Relaxed structures: Cmcm YGe(001) on P-421c Pd4S(100)

4 cells of YGe(001) on 3 of Pd4S(100), with [1-10] along [001]; the film is strained by −1.0% and −4.7% in the plane and +2.8% along its normal. The learned potential PET-MAD placed the film on the substrate, for up to three pairs of terminations. DFT then relaxed up to 6 Å on each side of the interface, with the rest of the substrate held and the rest of the film rigid, and the same atoms of each slab alone.

The interface (24 Ge, 60 Pd, 15 S and 24 Y atoms), relaxed in r2SCAN+rVV10:
123
Lattice="0 5.5993 0 -15.4069 0 0 0 0 38.4" pbc="T T F"
S -12.692 3.043 7.284
S -7.556 3.043 7.284
S -2.421 3.043 7.284
Pd -11.534 4.874 8.165
Pd -6.399 4.874 8.165
Pd -1.263 4.874 8.165
Pd -10.922 2.087 8.383
Pd -5.787 2.087 8.383
Pd -0.651 2.087 8.383
Pd -13.486 1.226 8.562
Pd -8.35 1.226 8.562
Pd -3.215 1.226 8.562
Pd -14.101 4.008 8.836
Pd -8.965 4.008 8.836
Pd -3.829 4.008 8.836
S -15.256 0.277 9.701
S -10.12 0.277 9.701
S -4.984 0.277 9.701
Pd -11.864 3.659 10.537
Pd -6.728 3.659 10.537
Pd -1.593 3.659 10.537
Pd -12.016 0.851 10.969
Pd -6.88 0.851 10.969
Pd -1.744 0.851 10.969
Pd -14.608 2.11 11.123
Pd -9.472 2.11 11.123
Pd -4.337 2.11 11.123
Pd -14.33 4.847 11.553
Pd -9.195 4.847 11.553
Pd -4.059 4.847 11.553
S -12.816 2.806 12.395
S -7.68 2.806 12.395
S -2.545 2.806 12.395
Pd -11.463 4.717 13.085
Pd -6.328 4.717 13.085
Pd -1.192 4.717 13.085
Pd -11.029 1.918 13.52
Pd -5.893 1.918 13.52
Pd -0.757 1.918 13.52
Pd -13.596 0.882 13.704
Pd -8.461 0.882 13.704
Pd -3.325 0.882 13.704
Pd -14.071 3.739 14.121
Pd -3.815 3.673 14.057
Pd -8.876 3.713 14.188
S -5.08 5.58 14.82
S -0.009 0.008 14.88
S -10.332 5.594 14.889
Pd -11.722 3.708 15.63
Pd -2.216 2.233 15.846
Pd -2.011 5.006 15.804
Pd -7.045 5.428 15.824
Pd -6.884 2.66 15.99
Pd -12.195 0.961 16.095
Pd -14.825 1.913 16.146
Pd -9.581 1.775 16.241
Pd -4.537 4.156 16.622
Pd -14.222 4.711 16.753
Pd -9.409 4.601 16.91
Pd -4.804 1.29 17.285
S -12.964 2.841 17.389
S -8.292 2.817 17.834
S -3.133 2.77 17.869
Pd -1.168 0.717 17.955
Pd -0.844 3.588 18.008
Pd -7.653 0.653 18.268
Pd -11.739 5.031 18.271
Pd -6.378 3.885 18.726
Pd -14.085 0.98 18.821
Pd -10.801 2.144 18.753
Pd -3.341 4.939 18.958
Pd -13.62 3.753 19.724
Pd -5.587 0.881 19.867
Pd -9.589 5.169 19.854
Pd -1.987 2.303 20.001
Y -0.748 5.022 20.524
Y -8.424 2.262 20.596
Y -12.27 0.727 20.798
Ge -11.242 3.564 20.775
Ge -15.075 2.194 20.867
Y -4.633 3.479 20.89
Ge -7.324 5.072 20.854
Ge -3.496 0.733 21.076
Ge -14.496 0.73 22.924
Ge -10.606 2.145 22.907
Ge -6.809 3.535 22.936
Y -13.388 3.583 22.913
Y -9.525 4.987 22.903
Y -5.706 0.776 23.015
Y -1.805 2.161 22.994
Ge -2.904 4.897 23.004
Y -12.321 0.842 24.946
Ge -11.256 3.757 24.931
Ge -3.548 0.928 24.991
Y -8.491 2.236 24.967
Ge -15.086 2.351 24.966
Y -4.638 3.621 24.986
Y -0.755 5.029 24.986
Ge -7.424 5.152 24.976
Ge -14.445 0.633 26.978
Y -5.662 0.723 27.007
Ge -10.593 2.033 26.978
Y -1.811 2.123 27.007
Ge -6.741 3.433 26.978
Y -13.366 3.522 27.007
Ge -2.89 4.833 26.978
Y -9.514 4.922 27.007
Y -12.331 0.832 29.052
Ge -3.546 0.932 29.084
Y -8.479 2.231 29.052
Ge -15.101 2.332 29.084
Y -4.627 3.631 29.052
Ge -11.25 3.732 29.084
Y -0.776 5.031 29.052
Ge -7.398 5.131 29.084
Y -5.662 0.74 31.087
Ge -14.539 0.849 31.098
Y -1.811 2.14 31.087
Ge -10.687 2.249 31.098
Y -13.366 3.54 31.087
Ge -6.836 3.648 31.098
Y -9.514 4.94 31.087
Ge -2.984 5.048 31.098

The strained slab of Cmcm YGe(001) alone (24 Ge and 24 Y atoms), relaxed in r2SCAN+rVV10:
48
Lattice="0 5.5993 0 -15.4069 0 0 0 0 24" pbc="T T F"
Ge -3.431 0.619 6.885
Y -12.303 0.702 6.91
Ge -14.987 2.019 6.885
Y -8.451 2.102 6.91
Ge -11.135 3.419 6.885
Y -4.599 3.502 6.91
Ge -7.283 4.819 6.885
Y -0.747 4.902 6.91
Ge -14.442 0.57 8.893
Y -5.645 0.65 8.937
Ge -10.591 1.969 8.893
Y -1.794 2.05 8.937
Y -13.349 3.449 8.937
Ge -6.739 3.369 8.893
Y -9.497 4.849 8.937
Ge -2.887 4.769 8.893
Y -12.323 0.772 10.981
Ge -3.55 0.9 11.007
Y -8.471 2.172 10.981
Ge -15.105 2.299 11.007
Y -4.619 3.572 10.981
Ge -11.253 3.699 11.007
Y -0.768 4.972 10.981
Ge -7.401 5.099 11.007
Ge -14.468 0.645 12.989
Y -5.685 0.735 13.019
Ge -10.616 2.045 12.989
Y -1.833 2.135 13.019
Ge -6.764 3.445 12.989
Y -13.388 3.534 13.019
Ge -2.912 4.845 12.989
Y -9.537 4.934 13.019
Y -12.353 0.844 15.063
Ge -3.569 0.944 15.095
Y -8.502 2.244 15.063
Ge -15.124 2.344 15.095
Y -4.65 3.643 15.063
Ge -11.272 3.744 15.095
Y -0.798 5.043 15.063
Ge -7.421 5.144 15.095
Y -5.685 0.752 17.099
Ge -14.562 0.861 17.109
Y -1.833 2.152 17.099
Ge -10.71 2.261 17.109
Y -13.388 3.552 17.099
Ge -6.858 3.661 17.109
Y -9.537 4.952 17.099
Ge -3.007 5.06 17.109

The interface (24 Ge, 60 Pd, 15 S and 24 Y atoms), relaxed in r2SCAN+rVV10:
123
Lattice="0 5.5993 0 -15.4069 0 0 0 0 38.4" pbc="T T F"
Pd -12.019 5.065 7.328
Pd -6.883 5.065 7.328
Pd -1.748 5.065 7.328
Pd -11.274 2.45 7.73
Pd -6.139 2.45 7.73
Pd -1.003 2.45 7.73
Pd -14.446 4.241 8.023
Pd -9.311 4.241 8.023
Pd -4.175 4.241 8.023
Pd -13.738 1.624 8.139
Pd -8.602 1.624 8.139
Pd -3.467 1.624 8.139
S -10.489 0.487 8.552
S -5.353 0.487 8.552
S -0.218 0.487 8.552
Pd -12.291 3.959 9.748
Pd -7.155 3.959 9.748
Pd -2.02 3.959 9.748
Pd -12.051 1.111 10.225
Pd -6.916 1.111 10.225
Pd -1.78 1.111 10.225
Pd -14.85 2.837 10.499
Pd -9.715 2.837 10.499
Pd -4.579 2.837 10.499
Pd -14.605 5.594 10.564
Pd -9.469 5.594 10.564
Pd -4.334 5.594 10.564
S -12.851 2.82 11.622
S -7.715 2.82 11.622
S -2.579 2.82 11.622
Pd -11.463 4.717 12.301
Pd -6.328 4.717 12.301
Pd -1.192 4.717 12.301
Pd -11.029 1.918 12.735
Pd -5.893 1.918 12.735
Pd -0.757 1.918 12.735
Pd -13.596 0.882 12.919
Pd -8.461 0.882 12.919
Pd -3.325 0.882 12.919
Pd -14.031 3.682 13.354
Pd -8.895 3.682 13.354
Pd -3.76 3.682 13.354
S -0.017 0.017 14.1
S -5.184 5.593 14.133
S -10.257 0.021 14.173
Pd -1.42 3.637 14.792
Pd -6.575 3.652 14.89
Pd -11.611 3.753 14.864
Pd -1.775 0.733 15.43
Pd -7.004 0.822 15.386
Pd -12.086 0.922 15.392
Pd -4.433 1.842 15.417
Pd -14.712 1.934 15.375
Pd -9.545 1.904 15.481
Pd -4.037 4.58 15.905
Pd -14.228 4.703 15.91
Pd -9.142 4.645 16.062
S -2.54 2.65 16.55
S -12.86 2.893 16.554
S -7.728 2.783 16.725
Pd -1.131 4.26 17.5
Pd -6.431 4.59 17.595
Pd -11.795 4.684 17.644
Pd -3.216 0.78 17.838
Pd -13.681 1.204 17.814
Pd -5.891 1.807 17.972
Pd -8.62 1.116 18.075
Pd -3.623 3.525 18.47
Pd -0.871 1.805 18.654
Pd -11.301 2.305 18.724
Pd -8.836 3.901 18.779
S -15.069 5.313 18.878
S -4.851 5.434 19.084
S -10.485 0.14 19.178
Pd -14.145 3.195 19.879
Y -1.817 4.855 20.439
Y -13.019 0.456 20.54
Y -5.721 3.349 20.549
Y -9.293 1.871 20.859
Ge -11.917 3.308 20.924
Ge -0.69 2.134 21.024
Ge -8.203 4.682 21.049
Ge -4.468 0.728 21.172
Ge -15.366 0.415 22.82
Ge -11.529 1.738 22.944
Y -14.22 3.256 22.916
Ge -3.859 4.544 22.857
Y -6.626 0.406 23.041
Y -2.708 1.887 22.982
Ge -7.643 3.122 22.981
Y -10.401 4.631 22.992
Ge -0.559 1.985 24.927
Y -1.653 4.689 24.948
Y -13.221 0.46 24.974
Ge -4.426 0.58 24.958
Y -9.369 1.844 25.003
Y -5.499 3.258 25.009
Ge -12.135 3.375 24.974
Ge -8.294 4.759 25.028
Ge -15.323 0.257 26.983
Y -6.541 0.346 27.013
Ge -11.471 1.657 26.983
Y -2.689 1.746 27.013
Y -14.244 3.146 27.013
Ge -7.62 3.057 26.983
Y -10.392 4.546 27.013
Ge -3.768 4.457 26.983
Y -13.209 0.455 29.057
Ge -4.424 0.556 29.089
Y -9.357 1.855 29.057
Ge -0.573 1.956 29.089
Y -5.506 3.255 29.057
Ge -12.128 3.355 29.089
Y -1.654 4.655 29.057
Ge -8.276 4.755 29.089
Y -6.541 0.364 31.093
Ge -0.011 0.473 31.103
Y -2.689 1.764 31.093
Ge -11.566 1.872 31.103
Y -14.244 3.164 31.093
Ge -7.714 3.272 31.103
Y -10.392 4.564 31.093
Ge -3.862 4.672 31.103
